Relaxed structures: R-3m Bi(0001) on R-3m Bi2Te3(0001)

1 cell of Bi(0001) on 1 of Bi2Te3(0001), with [2-1-10] along [1-210]; the film is strained by −2.9% and −2.9% in the plane and +4.3% along its normal. The learned potential PET-MAD placed the film on the substrate, for up to three pairs of terminations. DFT then relaxed up to 6 Å on each side of the interface, with the rest of the substrate held and the rest of the film rigid, and the same atoms of each slab alone.

The interface (Bi12Te9), relaxed in r2SCAN+rVV10:
21
Lattice="4.3932 0 0 -2.1966 3.8046 0 0 0 56" pbc="T T F"
Te 0.007 0.005 7.28
Bi 2.203 1.273 8.987
Te 0.003 2.54 11.052
Bi 0 0 13.088
Te 2.197 1.268 14.807
Te 0 2.536 17.819
Bi 0 0 19.538
Te 2.197 1.268 21.577
Bi 0 2.536 23.615
Te 0 0 25.334
Te 2.197 1.268 28.347
Bi 0 2.536 30.066
Te -2.193 3.799 32.12
Bi 2.2 1.262 34.139
Te 0.001 2.531 35.874
Bi -2.188 3.789 38.512
Bi 2.199 1.257 40.187
Bi -0.012 2.528 42.774
Bi 2.175 3.802 44.448
Bi 2.166 1.262 47.063
Bi -0.03 2.531 48.728

The strained slab of R-3m Bi(0001) alone (Bi6), relaxed in r2SCAN+rVV10:
6
Lattice="4.3932 0 0 -2.1966 3.8046 0 0 0 24" pbc="T T F"
Bi 2.196 3.788 6.888
Bi 2.196 1.252 8.556
Bi 0.006 2.515 11.176
Bi 2.202 3.784 12.832
Bi 2.192 1.243 15.447
Bi -0.004 2.512 17.112
